Relaxed structures: amorphous SiO2/HfO2 with an oxide layer of 75% Ti and 25% Ra

Each slab has the added oxide between SiO2 below and HfO2 above. Learned potentials melted, quenched and relaxed it. DFT then relaxed only its middle, for up to 12 steps.

A slab (Hf24O110Ra2Si24Ti6), relaxed in r2SCAN:
166
Lattice="10.5 0 0 0 10.5 0 0 0 30" pbc="T T F"
O 0.493 5.216 5.473
O 2.573 7.153 5.661
O 10.473 7.84 5.916
O 10.097 2.412 6.077
Si 1.056 6.641 6.099
O 5.292 7.533 6.181
O 3.752 9.564 6.213
O 7.954 8.522 6.326
Si 0.107 3.94 6.465
O 7.368 5.939 6.541
Si 3.743 7.962 6.513
O 5.491 1.182 6.68
Si 6.806 7.455 6.797
O 10.063 10.273 6.803
Si 9.496 8.738 6.869
O 2.925 1.389 6.952
Si 4.159 0.345 7.105
O 8.011 1.134 7.213
Si 9.605 1.288 7.185
O 1.523 3.655 7.169
O 6.892 3.44 7.334
O 9.396 4.462 7.403
Si 6.64 1.864 7.611
Si 7.82 4.749 7.566
O 1.114 6.364 7.691
Si 2.595 2.684 7.843
O 3.295 7.754 8.078
O 3.906 3.559 8.162
O 6.683 7.696 8.408
O 9.544 8.254 8.43
O 5.128 5.672 8.63
O 4.412 10.347 8.642
O 10.08 1.79 8.679
Si 2.109 6.927 8.823
O 7.615 5.301 9.085
O 6.284 1.548 9.176
O 2.072 2.208 9.279
Si 4.027 4.717 9.283
Si 6.416 6.373 9.293
O 2.704 5.616 9.564
O 1.294 7.873 9.828
Si 5.131 0.654 9.924
Si 0.592 2.072 9.896
Si 10.177 7.997 9.867
O 0.093 3.456 10.586
O 9.587 6.669 10.59
O 4.487 4.106 10.699
O 6.124 6.673 10.826
O 9.788 9.26 10.767
O 4.17 1.572 10.898
O 5.857 10.095 10.932
O 0.829 0.978 11.069
Si 3.838 2.986 11.686
O 2.286 3.552 11.978
Si 0.651 3.742 12.089
Si 9.464 6.333 12.175
Si 9.483 9.34 12.342
Si 6.532 6.67 12.376
Si 6.534 9.806 12.375
O 8.104 10.165 12.437
O 7.951 5.896 12.548
O 0.07 5.197 12.564
Si 0.846 1.039 12.704
O 6.582 8.231 12.774
O 9.664 7.797 12.938
O 0.151 2.501 13.029
O 4.452 3.066 13.178
O 0.028 10.218 13.165
O 5.42 6.032 13.337
O 2.25 0.919 13.485
O 5.792 0.058 13.596
O 4.099 8.266 14.215
O 3.078 5.781 14.356
Ti 3.51 3.97 14.518
Si 4.426 6.7 14.458
Ti 5.081 9.625 14.994
O 2.09 3.054 15.072
Ti 2.183 1.25 15.348
O 0.69 0.393 15.65
Ra 0.619 7.678 15.744
O 3.813 0.197 15.762
O 9.9 5.438 15.933
O 5.082 6.622 15.921
O 4.44 4.021 16.035
O 8.61 2.409 16.276
O 6.213 9.431 16.358
O 9.026 9.362 16.833
Hf 9.696 0.862 16.986
Hf 9.543 4.049 17.094
Ra 6.215 2.355 17.262
O 0.39 2.518 17.319
Hf 4.211 5.611 17.399
O 2.735 1.596 17.48
O 2.429 6.394 17.482
O 2.071 9.257 17.508
Ti 3.419 10.475 17.759
Hf 7.49 9.279 18.005
O 8.116 0.675 18.397
O 5.13 0.229 18.54
O 8.079 4.487 18.507
O 5.438 4.482 18.724
O 5.201 6.999 18.657
O 7.817 7.34 18.72
O 0.219 0.458 18.834
O 2.809 4.207 18.765
O 0.229 4.378 18.907
O 0.188 7.616 18.862
Hf 1.547 2.573 19.002
Ti 6.9 5.809 19.286
Hf 1.637 5.995 19.335
Ti 1.322 9.21 19.256
O 2.786 10.428 19.605
O 2.519 7.91 19.865
O 8.269 9.356 20.139
Hf 9.291 0.638 20.326
O 3.154 2.293 20.326
Hf 4.26 4.008 20.38
Hf 9.343 4.07 20.441
Hf 9.315 7.593 20.377
Hf 4.503 0.692 20.459
O 8.363 2.384 20.451
Hf 4.379 7.474 20.452
O 0.388 2.427 20.75
O 3.159 5.729 20.675
O 8.21 5.814 20.674
O 5.578 2.367 20.86
O 5.686 5.834 20.886
O 0.266 5.927 20.916
O 0.245 9.322 20.876
O 5.272 9.285 20.886
O 4.376 0.59 22.531
O 9.627 0.587 22.527
O 4.376 4.094 22.534
O 9.628 4.088 22.523
O 4.375 7.59 22.534
O 9.625 7.588 22.524
O 1.656 0.587 22.731
O 6.906 0.586 22.718
O 1.657 4.085 22.728
O 6.906 4.087 22.719
O 1.656 7.588 22.729
O 6.903 7.584 22.725
Hf 0.543 2.336 23.013
Hf 5.791 2.336 23.009
Hf 0.544 5.836 23.009
Hf 5.789 5.834 23.017
Hf 0.542 9.336 23.012
Hf 5.791 9.336 23.011
Hf 3.13 0.586 24.119
Hf 8.377 0.584 24.11
Hf 3.129 4.086 24.12
Hf 8.379 4.084 24.108
Hf 3.129 7.587 24.121
Hf 8.38 7.583 24.11
O 1.984 2.337 24.545
O 4.426 2.34 24.485
O 7.233 2.334 24.532
O 9.674 2.339 24.483
O 1.983 5.837 24.54
O 4.426 5.837 24.495
O 7.234 5.832 24.538
O 9.675 5.834 24.48
O 1.985 9.337 24.544
O 4.428 9.339 24.49
O 7.234 9.337 24.533
O 9.675 9.333 24.484

A slab (Hf24O110Ra2Si24Ti6), relaxed in r2SCAN:
166
Lattice="10.5 0 0 0 10.5 0 0 0 29" pbc="T T F"
O 1.396 0.926 5.141
O 4.021 1.155 5.182
O 2.792 8.955 5.188
O 6.609 2.054 5.336
O 0.823 3.657 5.446
Si 2.76 0.124 5.601
O 9.337 1.757 5.588
O 4.261 6.503 5.638
O 4.731 3.863 5.711
Si 0.438 2.083 5.831
Si 5.057 2.26 5.869
O 1.676 6.366 6.035
Si 2.963 7.455 6.018
O 9.622 5.495 6.247
Si 7.914 2.068 6.341
Si 0.707 5.04 6.385
Si 5.08 5.308 6.436
O 6.716 5.609 6.449
O 8.079 3.522 7.045
Si 8.201 5.135 7.018
O 2.84 0.066 7.22
O 0.707 1.94 7.413
O 7.493 1.018 7.532
O 5.08 1.998 7.482
O 3.342 8.028 7.495
O 5.368 9.921 7.795
O 1.086 4.467 7.897
O 4.499 5.243 7.965
Si 3.788 9.513 7.988
Si 6.01 0.874 8.211
O 8.447 5.785 8.475
Si 0.792 3.009 8.616
O 9.792 3.354 9.203
Si 4.098 5.603 9.486
Si 8.684 4.486 9.58
O 3.662 9.422 9.611
O 3.073 6.859 9.735
O 6.103 1.242 9.784
O 1.821 2.681 9.77
O 7.312 3.649 9.877
O 3.464 4.356 10.225
O 5.483 5.983 10.297
Si 3.247 8.211 10.615
Si 6.846 2.351 10.724
O 9.134 5.132 10.982
Si 2.151 3.713 11.065
O 10.331 7.367 11.085
O 9.772 9.884 11.227
O 8.193 1.617 11.325
O 1.914 8.832 11.311
O 1.36 5.192 11.363
Si 10.416 5.843 11.643
Si 0.36 8.747 11.72
O 0.72 2.935 11.837
Si 5.399 6.506 11.824
O 4.322 7.755 11.79
O 5.816 2.846 11.895
Si 8.644 0.245 12.056
O 3.133 3.281 12.356
O 6.845 6.913 12.418
O 7.238 10.026 12.445
Si 4.661 3.6 12.749
O 4.883 5.252 12.82
Ti 0.166 2.114 13.209
O 10.032 6.001 13.231
O 9.481 0.557 13.443
O 0.325 8.702 13.36
O 1.834 1.147 13.482
Ti 8.283 6.737 13.578
O 9.211 3.27 13.795
Si 6.863 9.547 13.956
O 5.33 9.059 14.11
O 4.789 3.137 14.335
O 8.146 8.554 14.302
O 7.747 5.769 14.816
Ti 10.091 9.372 14.9
O 6.998 0.286 15.045
O 0.707 2.707 15.064
Ti 2.04 1.271 15.18
Si 9.644 3.292 15.315
Ra 1.395 5.951 15.316
O 4.032 0.751 15.492
O 0.986 10.4 15.598
Si 4.575 2.304 15.75
Ti 4.542 9.296 15.818
Ra 5.49 5.671 15.851
O 10.215 7.869 15.903
O 3.146 8.242 16.133
O 8.935 2.256 16.345
O 3.098 2.86 16.32
O 9.816 4.535 16.311
O 5.926 8.332 16.438
O 5.977 2.569 16.541
Ti 7.828 0.717 16.584
O 9.112 9.979 16.642
O 1.115 7.026 17.904
Hf 9.914 8.254 17.889
O 6.962 10.353 17.994
Hf 9.625 3.483 18.14
O 4.298 9.698 18.07
O 1.091 4.426 18.157
O 4.44 4.416 18.226
O 7.715 4.611 18.189
O 4.447 7.102 18.206
O 7.954 7.601 18.209
O 1.001 9.538 18.221
O 4.395 1.937 18.374
Hf 2.722 8.281 18.373
O 0.537 1.974 18.517
Hf 2.657 3.081 18.532
Hf 6.083 8.383 18.451
Hf 6.133 3.09 18.65
O 8.133 2.079 18.692
Hf 0.942 0.38 19.69
Hf 4.344 0.49 19.725
Hf 0.979 5.778 19.663
Hf 7.972 5.949 19.677
O 9.808 6.975 19.672
Hf 7.68 0.479 19.799
Hf 4.438 5.754 19.752
O 2.657 6.911 19.938
O 6.197 6.898 19.938
O 2.589 1.603 19.952
O 9.651 4.402 20.049
O 9.536 10.02 20.018
O 6.068 1.672 20.139
O 2.674 9.59 20.142
O 2.687 4.349 20.18
O 6.1 4.387 20.233
O 6.088 9.597 20.2
O 0.873 0.293 21.844
O 4.382 0.293 21.846
O 7.872 0.293 21.847
O 0.877 5.544 21.844
O 4.38 5.542 21.845
O 7.874 5.543 21.845
O 0.877 3.013 22.033
O 4.379 3.012 22.035
O 7.881 3.013 22.037
O 0.873 8.264 22.047
O 4.376 8.263 22.044
O 7.871 8.262 22.046
Hf 2.628 4.127 22.322
Hf 6.129 4.13 22.322
Hf 9.628 4.128 22.323
Hf 2.624 9.375 22.328
Hf 6.124 9.38 22.334
Hf 9.621 9.376 22.331
Hf 0.875 1.54 23.427
Hf 4.377 1.541 23.429
Hf 7.877 1.542 23.431
Hf 0.873 6.787 23.433
Hf 4.375 6.788 23.433
Hf 7.871 6.787 23.434
O 2.625 0.241 23.8
O 6.125 0.245 23.81
O 9.622 0.242 23.803
O 2.626 2.683 23.847
O 6.127 2.687 23.848
O 2.624 5.488 23.8
O 6.126 5.49 23.804
O 9.625 5.49 23.802
O 9.629 2.685 23.853
O 2.624 7.931 23.856
O 6.122 7.934 23.862
O 9.621 7.931 23.858

A slab (Hf24O110Ra2Si24Ti6), relaxed in r2SCAN:
166
Lattice="10.5 0 0 0 10.5 0 0 0 29" pbc="T T F"
O 1.267 0.123 5.097
O 0.49 7.967 5.201
O 6.557 0.323 5.291
O 2.345 2.781 5.269
O 9.202 10.196 5.338
O 3.813 0.568 5.409
O 9.549 5.747 5.59
Si 2.338 1.19 5.726
O 5.148 8.707 5.698
Si 0.176 9.542 5.669
O 1.743 5.409 5.754
O 7.135 4.186 5.915
O 4.388 4.452 5.982
Si 0.481 6.482 5.987
O 7.004 6.656 6.01
Si 5.132 10.328 5.954
Si 2.765 4.144 6.124
Si 7.849 10.387 6.222
Si 8.097 5.47 6.29
Si 6.256 7.944 6.629
Si 5.749 4.013 6.805
O 7.51 8.94 6.893
O 1.971 1.234 7.31
O 0.181 9.492 7.283
O 5.652 2.505 7.359
O 7.8 0.941 7.484
O 5.297 0.058 7.58
O 0.517 6.892 7.561
O 2.685 3.723 7.694
O 8.501 5.274 7.866
O 5.387 7.601 7.96
Si 6.307 1.23 8.131
O 5.978 4.854 8.196
Si 2.272 2.344 8.44
Si 0.326 8.301 8.351
Si 7.325 5.24 9.007
O 0.967 2.856 9.246
O 1.612 8.548 9.304
O 9.582 8.056 9.428
Si 5.52 7.399 9.525
O 3.276 1.775 9.601
O 6.375 1.423 9.707
O 6.924 6.597 9.801
O 4.188 6.583 9.898
O 7.757 4.205 10.138
O 5.71 8.843 10.247
Si 1.154 3.663 10.647
O 2.042 5.031 10.605
Si 1.71 8.817 10.909
Si 2.841 1.322 11.124
O 10.145 3.954 11.061
Si 3.202 6.107 11.089
Si 9.432 8.072 11.07
O 2.268 10.313 11.059
Si 6.592 1.762 11.285
Si 8.612 3.667 11.376
O 8.062 8.794 11.528
O 8.175 2.135 11.572
O 1.805 2.523 11.636
O 2.527 7.553 11.576
O 0.231 8.9 11.577
Si 6.486 9.207 11.62
O 5.726 3.035 11.757
O 9.563 6.651 11.877
O 6.475 0.298 12.017
O 4.155 5.4 12.165
O 3.93 1.226 12.283
O 8.437 4.5 12.802
O 5.714 8.469 12.806
Si 9.651 5.625 13.137
Ti 5.056 4.117 13.19
O 0.545 4.867 13.394
O 3.538 3.507 13.947
Ti 3.373 0.97 14.053
Ti 4.335 8.195 14.059
O 3.214 9.608 14.072
O 6.48 2.963 14.238
Ti 1.716 3.596 14.336
O 5.907 5.439 14.304
O 8.932 6.221 14.507
O 3.428 6.697 14.536
O 1.767 1.781 14.662
Ti 7.474 4.271 14.817
Ra 7.033 0.02 15.036
O 4.634 1.048 15.223
O 5.519 8.191 15.419
O 0.477 7.374 15.605
O 8.962 3.582 15.679
O 1.613 4.473 15.83
Si 9.433 7.041 15.882
Hf 2.165 6.446 16.074
Hf 5.442 6.284 16.23
O 8.47 8.306 16.211
O 6.933 4.839 16.543
O 3.885 5.228 16.87
O 3.42 7.753 16.981
O 9.225 6.162 17.253
Ra 3.109 0.873 17.479
Hf 8.733 4.107 17.576
O 9.893 2.385 18.027
O 6.425 6.912 17.985
O 1.606 6.284 18.208
O 7.008 10 18.207
O 7.34 2.719 18.279
Hf 8.144 8.21 18.295
O 1.636 9.396 18.26
O 2.081 3.055 18.402
O 9.513 9.832 18.372
Hf 3.037 4.762 18.675
Ti 2.885 8.063 18.705
Hf 8.557 1.038 18.773
O 4.183 9.225 19.163
O 4.837 4.288 19.325
O 4.878 1.32 19.415
O 9.875 4.541 19.374
O 3.898 6.576 19.535
Hf 0.619 2.756 19.748
O 9.544 7.695 19.66
Hf 6.071 2.849 19.849
Hf 5.827 6.242 19.834
Hf 0.517 9.816 19.839
Hf 5.777 10.047 19.844
Hf 0.354 6.238 19.863
O 1.764 0.976 20.243
O 9.821 1.109 20.244
O 6.864 8.107 20.218
O 7.087 4.685 20.344
O 7.21 1.076 20.383
O 1.781 4.622 20.378
O 1.653 8.022 20.357
O 0.615 2.828 21.975
O 5.861 2.833 21.981
O 0.607 6.332 21.979
O 5.859 6.327 21.966
O 0.608 9.822 21.981
O 5.862 9.823 21.974
O 3.139 2.826 22.174
O 8.388 2.83 22.169
O 3.133 6.327 22.168
O 8.386 6.33 22.178
O 3.136 9.825 22.169
O 8.387 9.831 22.182
Hf 2.024 1.076 22.46
Hf 7.275 1.08 22.465
Hf 2.023 4.576 22.458
Hf 7.272 4.58 22.459
Hf 2.018 8.077 22.463
Hf 7.274 8.079 22.459
Hf 4.607 2.827 23.564
Hf 9.859 2.829 23.558
Hf 4.609 6.326 23.551
Hf 9.857 6.328 23.566
Hf 4.608 9.824 23.556
Hf 9.86 9.828 23.568
O 0.652 1.079 23.931
O 5.901 1.076 23.932
O 0.652 4.58 23.931
O 5.902 4.583 23.931
O 0.651 8.079 23.941
O 5.901 8.073 23.927
O 3.461 1.075 23.987
O 8.712 1.085 23.993
O 3.461 4.578 23.985
O 8.71 4.577 23.988
O 3.461 8.077 23.983
O 8.709 8.08 23.993

A slab (Hf24O110Ra2Si24Ti6), relaxed in r2SCAN:
166
Lattice="10.5 0 0 0 10.5 0 0 0 29" pbc="T T F"
O 7.506 3.908 5.01
O 5.923 6.235 5.2
O 10.264 2.8 5.287
Si 8.931 3.667 5.796
O 4.933 3.802 5.843
Si 6.281 4.722 5.771
O 3.517 6.931 5.829
O 5.306 8.948 5.842
O 1.143 0.468 5.918
O 2.437 2.69 5.924
O 4.754 1.205 6.135
O 9.44 5.187 6.106
Si 5.055 7.336 6.065
Si 0.943 2.064 6.203
O 1.452 8.335 6.324
Si 3.985 2.627 6.472
O 1.377 5.684 6.648
Si 2.263 7.018 6.832
Si 4.836 10.209 6.8
Si 1.723 9.815 6.902
O 8.547 2.899 7.179
O 3.308 9.922 7.228
O 6.855 5.044 7.26
Si 10.419 5.594 7.327
O 5.298 7.05 7.652
O 0.447 2.175 7.772
O 3.798 2.827 8.077
O 10.167 6.987 8.104
O 5.816 10.239 8.106
Si 6.586 6.3 8.245
O 7.691 7.498 8.31
O 1.031 9.946 8.324
Si 9.658 3 8.357
O 2.628 7.058 8.412
O 10.247 4.505 8.509
Si 9.074 7.483 9.182
Si 5.825 0.696 9.444
O 6.666 2.113 9.403
O 9.187 2.349 9.735
Si 3.647 2.74 9.693
O 6.255 5.812 9.735
O 9.64 8.891 9.748
Si 0.713 9.355 9.794
O 4.36 1.26 9.983
Si 2.502 6.848 10.001
O 2.14 2.945 10.338
O 4.457 4.006 10.307
O 8.99 6.412 10.376
O 1.623 8.139 10.382
O 6.695 10.196 10.404
Si 7.775 2.61 10.492
O 1.804 5.513 10.572
O 4.001 6.733 10.59
Si 5.021 5.471 10.717
O 1.032 10.498 10.894
O 7.773 4.135 11.008
Si 1.42 4.113 11.3
O 10.287 4.276 11.428
Si 8.948 5.197 11.428
O 7.586 1.709 11.827
Si 7.259 0.083 11.863
O 5.414 5.359 12.278
Si 1.341 10.3 12.464
O 8.548 10.004 12.6
O 1.823 3.787 12.843
O 8.609 5.921 12.846
O 5.931 10.408 12.795
O 2.885 0.081 13.01
O 0.879 8.898 13.095
O 0.529 1.009 13.201
O 5.088 2.643 13.816
Ti 5.408 4.424 13.825
Ti 9.274 0.553 14.044
Ti 5.878 1.027 14.163
O 7.154 4.404 14.348
Hf 1.05 2.772 14.404
Si 8.133 5.736 14.388
Si 3.019 0.132 14.627
O 9.639 2.315 14.633
O 1.322 6.737 14.755
O 7.479 0.88 14.916
Ti 0.858 8.441 14.915
O 4.613 5.364 15.145
O 9.866 9.797 15.11
O 4.549 0.273 15.222
O 7.149 6.825 15.154
O 2.485 1.551 15.269
O 9.372 5.494 15.348
O 2.36 9.371 15.354
O 1.016 3.806 16.069
Ti 5.643 6.39 16.258
Hf 0.645 5.809 16.393
Ra 8.157 3.2 16.655
O 5.008 7.955 16.661
O 0.256 7.835 16.835
Ra 7.933 9.029 16.916
Hf 4.016 1.596 17.009
O 5.247 3.145 17.145
O 5.511 0.327 17.701
O 2.085 5.417 17.879
O 6.115 5.697 17.948
O 2.969 0.081 17.983
O 9.924 5.032 17.965
O 2.617 2.559 18.082
O 9.895 2.273 18.217
O 10.014 10.018 18.154
O 2.521 8.062 18.33
Hf 4.342 9.002 18.359
Hf 0.942 3.547 18.501
Ti 0.81 8.737 18.525
Hf 5.627 3.684 19.038
O 8.294 7.375 19.107
O 6.266 8.84 19.082
O 7.096 2.344 19.174
Hf 9.879 0.866 19.628
O 4.567 2.075 19.634
Hf 2.61 6.327 19.584
O 4.404 7.334 19.642
Hf 6.21 0.584 19.651
Hf 2.708 1.131 19.74
Hf 9.512 5.981 19.678
Hf 6.396 6.855 19.718
O 0.586 7.375 19.693
O 1.014 2.188 20.072
O 0.952 4.866 20.147
O 4.339 4.853 20.101
O 7.71 5.04 20.134
O 1.078 10.116 20.085
O 4.3 10.138 20.183
O 8.07 10.465 20.156
O 2.668 0.881 21.803
O 6.169 0.885 21.803
O 9.669 0.88 21.804
O 2.667 6.128 21.787
O 6.165 6.133 21.786
O 9.671 6.129 21.79
O 2.668 3.599 21.987
O 6.17 3.604 21.99
O 9.672 3.599 21.985
O 2.667 8.854 21.994
O 6.169 8.857 21.997
O 9.667 8.853 21.994
Hf 0.92 4.716 22.269
Hf 4.418 4.715 22.268
Hf 7.921 4.715 22.266
Hf 0.918 9.968 22.286
Hf 4.418 9.968 22.285
Hf 7.919 9.969 22.287
Hf 2.669 2.131 23.385
Hf 6.17 2.133 23.385
Hf 9.671 2.133 23.384
Hf 2.667 7.375 23.376
Hf 6.167 7.375 23.376
Hf 9.668 7.377 23.377
O 0.921 6.079 23.745
O 4.417 6.078 23.744
O 7.916 6.081 23.74
O 0.921 0.834 23.762
O 4.419 0.833 23.76
O 7.919 0.836 23.762
O 0.918 3.278 23.803
O 4.417 3.276 23.801
O 7.922 3.278 23.8
O 0.916 8.521 23.807
O 4.416 8.519 23.805
O 7.919 8.521 23.809

A slab (Hf24O110Ra2Si24Ti6), relaxed in r2SCAN:
166
Lattice="10.5 0 0 0 10.5 0 0 0 29" pbc="T T F"
O 0.204 5.249 5.109
O 2.096 7.242 5.242
O 9.776 2.42 5.364
O 7.37 8.236 5.447
O 7.091 1.838 5.51
O 10 7.893 5.465
O 4.869 7.239 5.578
O 8.949 10.359 5.573
Si 0.604 6.722 5.73
Si 10.411 3.842 5.946
Si 8.625 1.405 5.996
Si 8.78 8.806 6.046
O 4.255 3.054 6.114
Si 3.409 7.758 6.087
O 3.461 9.398 6.112
Si 6.324 7.329 6.3
Si 5.748 2.313 6.397
O 1.421 3.504 6.529
O 7.015 5.874 6.489
O 5.224 0.851 6.918
O 9.135 4.276 6.859
Si 2.862 2.906 7.036
Si 3.783 0.12 7.143
O 2.651 1.291 7.105
O 6.499 3.457 7.269
Si 7.624 4.631 7.313
O 0.657 6.54 7.347
O 8.755 1.414 7.639
O 3.221 7.095 7.565
O 8.639 8.682 7.695
O 6.136 8.044 7.764
Si 1.826 6.92 8.389
O 3.176 3.6 8.494
O 3.758 9.966 8.604
Si 7.291 8.768 8.654
O 7.843 4.937 8.877
O 7.026 10.352 8.902
Si 8.284 0.914 9.097
O 1.602 8.357 9.086
O 1.955 5.73 9.478
O 9.62 0.208 9.715
Si 2.645 9.442 9.717
O 7.8 2.289 9.829
Si 2.585 4.282 9.829
Si 7.769 3.893 10.098
O 7.48 8.262 10.187
O 1.657 0.073 10.359
O 1.456 3.281 10.446
O 9.104 4.243 10.938
O 6.423 4.264 10.875
O 3.777 4.452 10.893
O 3.43 8.708 10.925
Si 0.127 10.485 10.977
Si 7.325 9.119 11.597
O 7.961 0.125 11.652
Si 5.086 3.96 11.702
O 5.735 9.47 11.839
O 10.464 1.453 11.853
O 5.049 2.328 11.899
Si 1.066 2.712 11.9
O 10.403 9.264 11.99
Si 4.314 8.802 12.266
Si 9.331 4.412 12.515
O 2.31 2.314 12.815
O 0.369 3.882 12.812
O 7.917 8.287 12.815
O 4.526 7.371 12.947
O 5.192 4.772 13.08
O 9.137 5.886 13.061
Ti 4.904 1.116 13.213
Hf 8.4 1.293 13.195
Ti 9.805 7.762 13.213
O 8.425 3.278 13.284
O 3.773 10.019 13.265
O 1.052 6.949 13.569
O 6.553 0.897 13.861
Si 4.801 6.083 13.974
O 4.195 2.252 14.487
O 3.261 5.66 14.498
O 9.27 0.68 14.845
Hf 2.163 2.651 14.792
Si 2.06 6.755 14.791
O 9.492 8.028 14.859
O 1.629 0.805 15.082
O 5.881 6.442 15.074
O 2.843 8.158 15.09
Ti 2.919 9.921 15.405
Ra 6.945 8.811 15.621
Ra 9.109 5.374 15.697
O 4.587 0.068 15.82
O 0.349 2.974 15.803
O 6.403 2.765 16.212
O 1.35 6.215 16.174
Ti 10.141 1.387 16.291
Ti 4.861 1.913 16.288
O 3.078 2.693 16.72
O 2.255 9.786 17.079
O 8.713 1.584 17.474
O 8.298 7.349 17.8
O 0.653 1.178 17.99
O 5.503 1.317 18.005
O 0.262 4.49 18.087
O 8.106 4.538 18.065
O 5.626 7.765 18.058
Hf 7.045 2.778 18.203
O 5.628 4.439 18.2
Hf 1.382 6.27 18.198
O 0.34 8.081 18.191
Hf 1.695 2.985 18.358
Hf 6.811 6.176 18.524
O 2.742 4.848 18.72
Ti 1.737 9.299 18.706
O 2.73 7.62 18.937
O 8.613 9.831 19.44
Hf 9.663 0.991 19.532
Hf 9.284 7.956 19.495
O 3.319 9.944 19.518
O 3.24 2.498 19.558
Hf 4.57 8.195 19.623
Hf 4.6 0.942 19.735
Hf 4.388 4.303 19.706
Hf 9.457 4.489 19.692
O 8.432 2.647 19.791
O 0.292 6.22 20.029
O 5.766 2.741 20.139
O 0.497 2.836 20.086
O 5.369 6.229 20.122
O 8.157 6.216 20.064
O 0.615 9.93 20.101
O 5.746 9.785 20.181
O 4.523 1.017 21.782
O 9.774 1.018 21.781
O 4.523 4.517 21.784
O 9.774 4.516 21.778
O 4.523 8.016 21.78
O 9.773 8.023 21.78
O 1.802 1.021 21.975
O 7.052 1.014 21.981
O 1.802 4.52 21.977
O 7.05 4.513 21.977
O 1.801 8.022 21.973
O 7.051 8.018 21.979
Hf 0.688 2.77 22.264
Hf 5.936 2.764 22.267
Hf 0.687 6.272 22.261
Hf 5.937 6.266 22.266
Hf 0.684 9.771 22.262
Hf 5.937 9.767 22.267
Hf 3.271 1.018 23.367
Hf 8.524 1.016 23.369
Hf 3.273 4.519 23.368
Hf 8.524 4.515 23.364
Hf 3.271 8.02 23.364
Hf 8.524 8.019 23.367
O 4.568 2.767 23.741
O 9.819 2.77 23.737
O 4.569 6.271 23.74
O 9.82 6.271 23.734
O 4.562 9.767 23.734
O 9.815 9.771 23.736
O 2.126 2.771 23.793
O 7.377 2.767 23.794
O 2.127 6.272 23.788
O 7.379 6.266 23.789
O 2.12 9.771 23.791
O 7.372 9.767 23.799
